Relaxed structures: Fr2MoAgBr6

In Fr2MoAgBr6, one Fr atom in 8 was replaced by Rb or Cs. All runs used one cell of 40 atoms, in which the atoms and the lattice relaxed.

Fr2MoAgBr6 (Fm-3m), spin-polarized, relaxed in r2SCAN (VASP):
{"group": "Fm-3m", "cell": {"a": 10.978}, "sites": [["Ag", "4a", 0, 0, 0], ["Br", "24e", 0, 0, 0.2608], ["Fr", "8c", 0.25, 0.25, 0.25], ["Mo", "4b", 0, 0, 0.5]]}

Fr2MoAgBr6 (Fm-3m), spin-polarized, relaxed in PBEsol (VASP):
{"group": "Fm-3m", "cell": {"a": 10.777}, "sites": [["Ag", "4a", 0, 0, 0], ["Br", "24e", 0, 0, 0.2596], ["Fr", "8c", 0.25, 0.25, 0.25], ["Mo", "4b", 0, 0, 0.5]]}

Rb substituting for Fr in Fr2MoAgBr6 (Fm-3m), 1 in 8, spin-polarized, relaxed in r2SCAN (VASP):
{"group": "P-43m", "cell": {"a": 10.959}, "sites": [["Ag", "4e", 0.2508, 0.2508, 0.7492], ["Br", "12i", 0.0097, 0.2471, 0.2471], ["Br", "12i", 0.2493, 0.2493, 0.4887], ["Fr", "1b", 0.5, 0.5, 0.5], ["Fr", "3c", 0, 0.5, 0.5], ["Fr", "3d", 0, 0, 0.5], ["Mo", "4e", 0.2489, 0.2489, 0.2489], ["Rb", "1a", 0, 0, 0]]}

Rb substituting for Fr in Fr2MoAgBr6 (Fm-3m), 1 in 8, spin-polarized, relaxed in PBEsol (VASP):
{"group": "P-43m", "cell": {"a": 10.761}, "sites": [["Ag", "4e", 0.2507, 0.2507, 0.7492], ["Br", "12i", 0.0087, 0.2471, 0.2471], ["Br", "12i", 0.2494, 0.2494, 0.4897], ["Fr", "1b", 0.5, 0.5, 0.5], ["Fr", "3c", 0, 0.5, 0.5], ["Fr", "3d", 0, 0, 0.5], ["Mo", "4e", 0.2491, 0.2491, 0.2491], ["Rb", "1a", 0, 0, 0]]}

Cs substituting for Fr in Fr2MoAgBr6 (Fm-3m), 1 in 8, spin-polarized, relaxed in r2SCAN (VASP):
{"group": "P-43m", "cell": {"a": 10.971}, "sites": [["Ag", "4e", 0.2501, 0.2501, 0.7499], ["Br", "12i", 0.0105, 0.2491, 0.2491], ["Br", "12i", 0.2498, 0.2498, 0.4891], ["Cs", "1a", 0, 0, 0], ["Fr", "1b", 0.5, 0.5, 0.5], ["Fr", "3c", 0, 0.5, 0.5], ["Fr", "3d", 0, 0, 0.5], ["Mo", "4e", 0.2497, 0.2497, 0.2497]]}

Cs substituting for Fr in Fr2MoAgBr6 (Fm-3m), 1 in 8, spin-polarized, relaxed in PBEsol (VASP):
{"group": "P-43m", "cell": {"a": 10.771}, "sites": [["Ag", "4e", 0.2501, 0.2501, 0.7499], ["Br", "12i", 0.0092, 0.2491, 0.2491], ["Br", "12i", 0.2499, 0.2499, 0.4903], ["Cs", "1a", 0, 0, 0], ["Fr", "1b", 0.5, 0.5, 0.5], ["Fr", "3c", 0, 0.5, 0.5], ["Fr", "3d", 0, 0, 0.5], ["Mo", "4e", 0.2497, 0.2497, 0.2497]]}
